Relaxed structures: I41/amd Sn(100) on Pm-3m ScAl3(110)

5 cells of Sn(100) on 4 of ScAl3(110), with [010] along [1-10]; the film is strained by +2.5% and −1.1% in the plane and −0.6% along its normal. The learned potential PET-MAD placed the film on the substrate, for up to three pairs of terminations. DFT then relaxed up to 6 Å on each side of the interface, with the rest of the substrate held and the rest of the film rigid, and the same atoms of each slab alone.

The interface (Al48Sc16Sn40), relaxed in r2SCAN+rVV10:
104
Lattice="0 5.7692 0 -16.3178 0 0 0 0 34.56" pbc="T T F"
Al -14.278 1.375 6.828
Al -10.198 1.375 6.828
Al -6.119 1.375 6.828
Al -2.039 1.375 6.828
Al -14.279 4.391 6.827
Al -10.2 4.391 6.827
Al -6.12 4.391 6.827
Al -2.041 4.391 6.827
Al -12.243 5.769 8.02
Al -8.164 5.769 8.02
Al -4.084 5.769 8.02
Al -0.005 5.769 8.02
Sc -12.24 2.884 8.25
Sc -8.161 2.884 8.25
Sc -4.081 2.884 8.25
Sc -0.002 2.884 8.25
Al -14.279 1.429 9.64
Al -10.2 1.429 9.64
Al -6.12 1.429 9.64
Al -2.041 1.429 9.64
Al -14.278 4.341 9.64
Al -10.199 4.341 9.64
Al -6.119 4.341 9.64
Al -2.04 4.341 9.64
Sc -12.24 0.001 11.091
Sc -8.161 0.001 11.091
Sc -4.081 0.001 11.091
Sc -0.002 0.001 11.091
Al -12.24 2.884 11.105
Al -8.16 2.884 11.105
Al -4.081 2.884 11.105
Al -0.001 2.884 11.105
Al -14.284 1.423 12.566
Al -10.2 1.427 12.577
Al -6.117 1.433 12.572
Al -2.039 1.432 12.554
Al -14.284 4.335 12.554
Al -10.202 4.338 12.573
Al -6.119 4.344 12.577
Al -2.037 4.345 12.563
Al -8.159 0.001 13.992
Al -4.068 0 13.985
Sc -12.251 2.884 14.006
Sc -8.158 2.885 14.016
Sc -4.068 2.885 14.005
Sc -0.004 2.884 13.996
Al -12.25 5.767 13.983
Al -0.004 5.768 13.981
Al -14.306 1.424 15.437
Al -2.013 1.431 15.412
Al -14.315 4.333 15.416
Al -2.022 4.337 15.433
Al -10.225 1.407 15.461
Al -6.098 1.448 15.478
Al -10.208 4.327 15.481
Al -6.09 4.368 15.457
Sc -8.148 0.011 16.882
Sc -3.99 0.014 16.871
Al -12.29 2.844 16.864
Al -8.143 2.898 16.865
Al -4.037 2.912 16.876
Al -0.006 2.881 16.901
Sc -12.326 5.744 16.857
Sc -0.015 5.767 16.893
Sn -2.166 1.497 18.815
Sn -14.254 4.274 18.783
Sn -5.697 1.418 18.887
Sn -10.825 4.345 18.988
Sn -15.05 1.446 19.148
Sn -1.453 4.319 19.067
Sn -8.766 1.503 19.332
Sn -4.676 4.287 19.319
Sn -11.858 1.486 19.351
Sn -7.784 4.277 19.377
Sn -2.913 1.408 21.83
Sn -13.607 4.36 21.827
Sn -6.082 1.417 21.914
Sn -0.469 4.342 21.936
Sn -16.059 1.441 21.973
Sn -10.429 4.353 21.962
Sn -9.542 1.434 22.122
Sn -12.879 1.46 22.084
Sn -6.918 4.334 22.134
Sn -3.635 4.306 22.058
Sn -15.161 1.444 24.899
Sn -11.898 1.444 24.899
Sn -8.634 1.444 24.899
Sn -5.37 1.444 24.899
Sn -2.107 1.444 24.899
Sn -14.397 4.324 24.896
Sn -11.133 4.324 24.896
Sn -7.87 4.324 24.896
Sn -4.606 4.324 24.896
Sn -1.343 4.324 24.896
Sn -15.972 1.447 27.769
Sn -12.709 1.447 27.769
Sn -9.445 1.447 27.769
Sn -6.182 1.447 27.769
Sn -2.918 1.447 27.769
Sn -13.605 4.331 27.769
Sn -10.342 4.331 27.769
Sn -7.078 4.331 27.769
Sn -3.815 4.331 27.769
Sn -0.551 4.331 27.769

The strained slab of I41/amd Sn(100) alone (Sn40), relaxed in r2SCAN+rVV10:
40
Lattice="0 5.7692 0 -16.3178 0 0 0 0 22.4" pbc="T T F"
Sn -15.47 1.443 6.714
Sn -12.207 1.439 6.714
Sn -8.944 1.437 6.714
Sn -5.68 1.435 6.716
Sn -2.417 1.44 6.716
Sn -14.777 4.328 7.137
Sn -11.513 4.324 7.139
Sn -8.249 4.321 7.139
Sn -4.985 4.32 7.137
Sn -1.721 4.325 7.133
Sn -15.8 1.443 9.658
Sn -12.537 1.442 9.658
Sn -9.272 1.441 9.658
Sn -6.012 1.44 9.659
Sn -2.747 1.442 9.659
Sn -13.502 4.328 9.836
Sn -10.236 4.327 9.837
Sn -6.974 4.325 9.837
Sn -3.711 4.327 9.836
Sn -0.45 4.328 9.834
Sn -15.161 1.444 12.684
Sn -11.898 1.444 12.684
Sn -8.634 1.444 12.684
Sn -5.37 1.444 12.684
Sn -2.107 1.444 12.684
Sn -14.397 4.325 12.681
Sn -11.133 4.325 12.681
Sn -7.87 4.325 12.681
Sn -4.606 4.325 12.681
Sn -1.343 4.325 12.681
Sn -15.972 1.447 15.553
Sn -12.709 1.447 15.553
Sn -9.445 1.447 15.553
Sn -6.182 1.447 15.553
Sn -2.918 1.447 15.553
Sn -13.605 4.332 15.554
Sn -10.342 4.332 15.554
Sn -7.078 4.332 15.554
Sn -3.815 4.332 15.554
Sn -0.551 4.332 15.554

The interface (Al48Sc16Sn40), relaxed in r2SCAN+rVV10:
104
Lattice="0 5.7692 0 -16.3178 0 0 0 0 34.56" pbc="T T F"
Sc -12.241 0.005 6.752
Sc -8.161 0.005 6.752
Sc -4.082 0.005 6.752
Sc -0.003 0.005 6.752
Al -12.238 2.89 6.786
Al -8.159 2.89 6.786
Al -4.079 2.89 6.786
Al 0 2.89 6.786
Al -14.278 1.46 8.16
Al -10.199 1.46 8.16
Al -6.119 1.46 8.16
Al -2.04 1.46 8.16
Al -14.277 4.316 8.159
Al -10.198 4.316 8.159
Al -6.119 4.316 8.159
Al -2.039 4.316 8.159
Al -12.239 0.001 9.648
Al -8.16 0.001 9.648
Al -4.08 0.001 9.648
Al -0.001 0.001 9.648
Sc -12.239 2.886 9.718
Sc -8.16 2.886 9.718
Sc -4.08 2.886 9.718
Sc -0.001 2.886 9.718
Al -14.278 1.436 11.099
Al -10.198 1.436 11.099
Al -6.119 1.436 11.099
Al -2.039 1.436 11.099
Al -14.277 4.336 11.097
Al -10.198 4.336 11.097
Al -6.118 4.336 11.097
Al -2.039 4.336 11.097
Sc -12.241 0.001 12.544
Al -12.242 2.886 12.537
Sc -8.152 0.001 12.568
Sc -4.072 0.001 12.617
Sc -0.011 0.001 12.581
Al -8.147 2.886 12.557
Al -4.076 2.886 12.595
Al -0.012 2.886 12.566
Al -14.274 1.438 13.984
Al -10.207 1.437 13.967
Al -6.124 1.448 14.022
Al -14.274 4.334 13.983
Al -10.207 4.335 13.967
Al -6.124 4.324 14.022
Al -2.03 1.444 14.055
Al -2.03 4.328 14.055
Sc -16.263 2.886 15.43
Sc -12.241 2.886 15.37
Sc -8.217 2.886 15.404
Al -12.25 0.002 15.485
Al -8.216 0.002 15.55
Sc -4.079 2.886 15.498
Al -16.27 0.002 15.572
Al -4.074 0.002 15.755
Al -14.216 1.405 16.848
Al -10.273 1.405 16.803
Al -6.215 1.396 16.838
Al -14.215 4.369 16.848
Al -10.273 4.368 16.803
Al -6.215 4.377 16.837
Al -1.944 1.404 16.92
Al -1.943 4.369 16.921
Sn -12.275 2.887 18.617
Sn -15.985 2.889 18.735
Sn -8.752 2.887 18.792
Sn -3.857 0.002 19.096
Sn -13.566 0.003 19.241
Sn -0.537 0.005 19.226
Sn -5.735 2.887 19.246
Sn -10.272 0.003 19.254
Sn -7.083 0.003 19.252
Sn -2.743 2.886 19.263
Sn -15.161 2.893 21.877
Sn -11.941 2.892 21.853
Sn -8.722 2.891 21.962
Sn -14.431 0.008 22.065
Sn -11.14 0.007 22.096
Sn -7.767 0.006 22.122
Sn -4.483 0.005 22.067
Sn -1.336 0.007 22.057
Sn -1.993 2.892 22.126
Sn -5.305 2.89 22.16
Sn -15.932 2.885 24.948
Sn -12.668 2.885 24.948
Sn -9.405 2.885 24.948
Sn -6.141 2.885 24.948
Sn -2.878 2.885 24.948
Sn -13.433 0.004 24.951
Sn -10.169 0.004 24.951
Sn -6.905 0.004 24.951
Sn -3.642 0.004 24.951
Sn -0.378 0.004 24.951
Sn -14.244 0.007 27.82
Sn -10.98 0.007 27.82
Sn -7.717 0.007 27.82
Sn -4.453 0.007 27.82
Sn -1.19 0.007 27.82
Sn -15.14 2.892 27.821
Sn -11.877 2.892 27.821
Sn -8.613 2.892 27.821
Sn -5.35 2.892 27.821
Sn -2.086 2.892 27.821
